Relaxed point defects in La4IrAg (F-43m)

Each is one defect in a periodic cell, named by the atoms that it adds and removes. Nearby atoms may have rearranged, and its site needn't be the most stable one. Unless it was free, the lattice is the bulk crystal's, which may come from another functional.

One Ag vacancy (Ag7Ir8La32), relaxed in r2SCAN:
47
Lattice="7.0888 0 7.0888 0 -7.0888 -7.0888 28.3552 0 0" pbc="T T T"
La 9.835 -7.07 -7.024
La 1.343 -5.745 -5.726
La 15.602 -5.664 -5.66
Ir 12.668 -5.531 -5.49
Ag 4.607 -4.767 -4.765
La 7.104 -7.074 -4.355
La 21.288 -7.067 -4.385
La 24.796 -6.279 -3.559
La 22.077 -3.56 -3.559
La 27.497 -3.571 -3.56
La 10.675 -6.169 -3.51
La 14.321 -6.945 -2.643
Ag 30.634 -4.81 -2.5
Ag 16.634 -4.632 -2.389
Ag 18.828 -2.439 -2.42
Ir 8.629 -5.548 -1.565
La 5.66 -5.651 -1.469
Ir 22.81 -5.545 -1.528
La 19.883 -5.684 -1.354
Ir 12.643 -1.534 -1.43
La 15.582 -1.384 -1.354
La 24.808 -3.548 -0.886
La 10.654 -3.524 -0.807
La 31.047 -7.053 -0.04
La 25.668 -7.047 0.038
La 28.391 -4.397 -0.04
La 21.308 -2.688 0.038
La 11.505 -7.029 0.058
La 14.196 -4.342 0.064
La 7.148 -2.673 0.058
La 17.762 -3.504 0.862
La 31.899 -3.545 0.866
La 26.928 -1.428 1.312
Ir 33.839 -5.579 1.473
Ir 29.865 -1.605 1.473
La 12.775 -1.402 1.505
Ir 15.736 -1.509 1.599
Ag 9.411 -2.482 2.324
Ag 25.944 -4.656 2.431
Ag 23.7 -2.411 2.431
La 31.872 -0.858 3.529
La 15.097 -3.502 3.579
La 20.455 -3.5 3.586
La 17.766 -0.812 3.586
La 28.25 -0.105 4.38
Ir 33.942 -1.502 5.456
La 8.527 -1.429 5.62

One interstitial H atom (Ag8HIr8La32), relaxed in r2SCAN with the lattice free:
49
Lattice="-7.09 0 7.09 7.09 0 7.09 0 14.1764 0" pbc="T T T"
La -0.001 4.39 0.001
La -0.001 9.793 0.001
La 1.397 1.404 1.399
La -1.398 12.779 1.399
Ir -1.544 1.537 1.544
Ir 1.542 12.645 1.544
Ag 2.424 4.659 2.427
Ag -2.426 9.523 2.427
La -0.001 7.091 2.69
La -3.546 0.815 3.546
La -3.546 6.25 3.546
La 3.544 7.932 3.546
La 3.544 13.368 3.546
La -0.84 3.54 3.552
La 0.839 10.643 3.552
La -0.001 0.003 4.4
Ag 2.422 2.431 4.668
Ag 4.664 4.659 4.666
Ag -4.666 9.523 4.666
Ag -2.424 11.752 4.668
Ir -5.548 1.537 5.548
Ir 5.546 12.645 5.549
Ir -1.54 5.543 5.552
Ir 1.538 8.64 5.552
La 5.692 1.404 5.694
La 1.401 5.698 5.689
La -1.403 8.485 5.689
La -5.693 12.779 5.694
La -3.54 3.54 6.252
La 3.539 10.643 6.252
La -2.692 0.003 7.091
H -0.001 0.003 7.091
La 2.69 0.003 7.091
La -0.001 2.7 7.091
La -4.402 7.091 7.091
La 4.4 7.091 7.091
La -0.001 11.483 7.091
La 3.539 3.54 7.931
La -3.54 10.643 7.931
La -1.403 5.698 8.493
La 1.401 8.485 8.493
Ir 1.538 5.543 8.63
Ir -1.54 8.64 8.63
Ag -2.424 2.431 9.514
Ag 2.422 11.752 9.514
La -0.001 0.003 9.783
La 0.839 3.54 10.631
La -0.84 10.643 10.631
La -0.001 7.091 11.492

One Ir vacancy (Ag8Ir7La32), relaxed in r2SCAN:
47
Lattice="7.0888 0 7.0888 0 -7.0888 -7.0888 28.3552 0 0" pbc="T T T"
Ag 4.642 -4.65 -4.559
La 21.307 -7.048 -4.482
La 7.112 -7.065 -4.279
La 24.803 -6.308 -3.538
La 22.047 -3.552 -3.538
La 10.707 -6.149 -3.424
La 8.029 -3.471 -3.424
La 28.515 -6.929 -2.757
La 14.425 -6.841 -2.616
Ag 16.657 -4.61 -2.494
Ag 2.449 -4.64 -2.37
Ag 4.718 -2.37 -2.35
Ir 22.612 -5.743 -1.767
Ir 8.707 -5.471 -1.51
Ir 26.804 -1.551 -1.518
La 19.702 -5.857 -1.443
La 5.677 -5.67 -1.371
La 15.41 -1.564 -1.443
La 1.419 -1.412 -1.371
La 10.836 -3.342 -0.887
La 24.77 -3.585 -0.798
La 21.101 -2.706 -0.172
La 28.269 -4.415 0.028
La 7.073 -2.666 -0.007
La 23.94 -0.087 0.028
La 4.422 -0.016 -0.007
La 14.068 -4.48 0.26
La 9.697 -0.109 0.26
La 17.663 -3.603 0.808
La 31.86 -3.584 0.834
La 22.595 -5.76 1.18
La 8.597 -5.581 1.347
La 27.007 -1.348 1.403
Ir 19.673 -5.597 1.482
Ir 33.949 -5.499 1.547
Ir 15.669 -1.594 1.482
Ir 29.945 -1.495 1.547
La 12.736 -1.441 1.656
Ag 25.868 -4.706 2.355
Ag 23.649 -2.487 2.355
Ag 9.528 -2.447 2.53
La 20.523 -3.549 3.389
La 17.718 -0.743 3.389
La 34.563 -3.533 3.545
La 31.911 -0.881 3.545
Ag 25.867 -2.488 4.576
La 25.65 -0.165 6.917
